Relaxed structures: Fe4GaGe3

In Fe4GaGe3, one Ge atom in 12 was replaced by Si or As. All runs used one cell of 32 atoms, in which the atoms and the lattice relaxed.

Fe4GaGe3 (R3), spin-polarized, relaxed in r2SCAN (doubtful):
{"group": "R3", "cell": {"a": 6.579, "c": 8.334}, "sites": [["Fe", "3a", 0, 0, 0.9939], ["Fe", "9b", 0.0975, 0.4242, 0.1923], ["Ga", "3a", 0, 0, 0.2883], ["Ge", "9b", 0.046, 0.767, 0.7596]]}

Si substituting for Ge in Fe4GaGe3 (R3), 1 in 12, spin-polarized, relaxed in PBEsol:
32
Lattice="-6.4723 3.7328 -2.6861 -0.0004 -7.4583 -2.6751 -6.473 -3.7337 2.6866" pbc="T T T"
Fe -6.493 -3.718 -5.33
Ge -5.861 -5.265 -3.412
Si -8.119 -3.486 -3.414
Ge -5.445 -2.435 -3.407
Fe -6.472 -7.455 -2.665
Fe -9.683 -1.898 -2.687
Fe -3.242 -1.865 -2.662
Ga -9.704 -5.591 -2.369
Ga -3.228 -5.604 -2.376
Ga -6.481 0.001 -2.381
Fe -7.222 -2.329 -1.563
Fe -10.444 -7.902 -1.521
Fe -3.947 -7.891 -1.504
Fe -7.343 -5.06 -1.547
Fe -0.88 -5.118 -1.516
Fe -11.347 -3.801 -1.525
Fe -4.863 -3.802 -1.523
Fe -4.104 0.515 -1.543
Fe -8.103 1.834 -1.514
Ge -5.855 -9.003 -0.72
Ge -8.116 -7.213 -0.724
Ge -5.441 -6.151 -0.728
Ge -9.098 -3.418 -0.744
Ge -2.623 -3.418 -0.721
Ge -11.363 -1.614 -0.734
Ge -4.885 -1.619 -0.718
Ge -8.67 -0.565 -0.735
Ge -2.205 -0.553 -0.723
Ga -6.475 -3.727 0.311
Fe -8.102 -1.937 1.15
Fe -7.218 -6.036 1.16
Fe -4.1 -3.219 1.159

Si substituting for Ge in Fe4GaGe3 (R3), 1 in 12, spin-polarized, relaxed in r2SCAN (doubtful):
32
Lattice="-6.5653 3.7882 -2.7697 0.0014 -7.5627 -2.7539 -6.5671 -3.7876 2.7748" pbc="T T T"
Fe -6.592 -3.764 -5.455
Ge -5.948 -5.35 -3.532
Si -8.25 -3.526 -3.527
Ge -5.504 -2.462 -3.527
Fe -6.566 -7.558 -2.701
Fe -9.82 -1.928 -2.725
Fe -3.285 -1.89 -2.699
Ga -9.842 -5.668 -2.377
Ga -3.269 -5.689 -2.382
Ga -6.571 0.001 -2.398
Fe -10.59 -8.079 -1.574
Fe -4.011 -8.064 -1.552
Fe -0.845 -5.187 -1.578
Fe -7.392 -5.104 -1.614
Fe -11.559 -3.814 -1.582
Fe -4.977 -3.814 -1.58
Fe -7.331 -2.426 -1.642
Fe -4.108 0.552 -1.608
Fe -8.264 1.898 -1.569
Ge -8.237 -7.3 -0.752
Ge -5.501 -6.229 -0.761
Ge -9.236 -3.477 -0.776
Ge -2.654 -3.485 -0.753
Ge -11.535 -1.616 -0.773
Ge -4.965 -1.625 -0.75
Ge -8.783 -0.565 -0.777
Ge -2.227 -0.562 -0.753
Ge -5.945 -9.141 -0.749
Ga -6.577 -3.775 0.378
Fe -7.321 -6.179 1.187
Fe -4.11 -3.233 1.178
Fe -8.278 -1.927 1.171

As substituting for Ge in Fe4GaGe3 (R3), 1 in 12, spin-polarized, relaxed in PBEsol:
32
Lattice="-6.4862 3.739 -2.6921 0.0012 -7.4672 -2.6799 -6.486 -3.7376 2.6937" pbc="T T T"
Fe -6.495 -3.732 -5.355
Ge -5.849 -5.299 -3.413
As -8.138 -3.449 -3.405
Ge -5.424 -2.419 -3.409
Fe -6.49 -7.469 -2.662
Fe -3.231 -1.871 -2.674
Ga -9.741 -5.619 -2.368
Ga -3.248 -5.583 -2.398
Ga -6.497 0.006 -2.38
Fe -10.474 -7.911 -1.536
Fe -3.972 -7.912 -1.512
Fe -7.351 -5.081 -1.538
Fe -0.86 -5.11 -1.523
Fe -11.371 -3.811 -1.525
Fe -4.877 -3.808 -1.526
Fe -7.236 -2.324 -1.535
Fe -4.119 0.513 -1.53
Fe -8.116 1.859 -1.511
Ge -2.21 -0.573 -0.761
Ge -5.874 -9.017 -0.724
Ge -8.132 -7.228 -0.723
Ge -5.446 -6.164 -0.723
Ge -9.132 -3.411 -0.711
Ge -2.626 -3.415 -0.722
Ge -11.378 -1.62 -0.741
Ge -4.899 -1.622 -0.727
Ge -8.689 -0.559 -0.74
Fe -3.238 -5.615 -0.006
Ga -6.484 -3.734 0.308
Fe -7.218 -6.048 1.161
Fe -4.112 -3.216 1.156
Fe -8.122 -1.945 1.152

As substituting for Ge in Fe4GaGe3 (R3), 1 in 12, spin-polarized, relaxed in r2SCAN (doubtful):
32
Lattice="-6.6025 3.8028 -2.7896 0.0016 -7.5879 -2.7686 -6.6025 -3.801 2.7921" pbc="T T T"
Fe -6.617 -3.779 -5.494
Ge -5.955 -5.395 -3.549
As -8.283 -3.492 -3.548
Ge -5.506 -2.452 -3.546
Fe -6.611 -7.59 -2.723
Fe -9.924 -1.908 -2.732
Fe -3.294 -1.9 -2.721
Ga -9.92 -5.707 -2.38
Ga -3.311 -5.666 -2.408
Ga -6.606 -0.002 -2.405
Fe -10.652 -8.104 -1.594
Fe -4.025 -8.109 -1.572
Fe -7.43 -5.126 -1.619
Fe -0.807 -5.145 -1.614
Fe -11.632 -3.824 -1.598
Fe -5.02 -3.826 -1.591
Fe -7.355 -2.433 -1.589
Fe -4.128 0.553 -1.597
Fe -8.33 1.889 -1.596
Ge -5.976 -9.177 -0.774
Ge -8.284 -7.322 -0.765
Ge -5.549 -6.264 -0.767
Ge -2.681 -3.492 -0.766
Ge -11.604 -1.625 -0.769
Ge -4.989 -1.629 -0.762
Ge -8.832 -0.573 -0.781
Ge -2.227 -0.58 -0.804
Ge -9.304 -3.478 -0.747
Ga -6.6 -3.804 0.389
Fe -7.355 -6.228 1.199
Fe -4.121 -3.244 1.185
Fe -8.325 -1.934 1.181
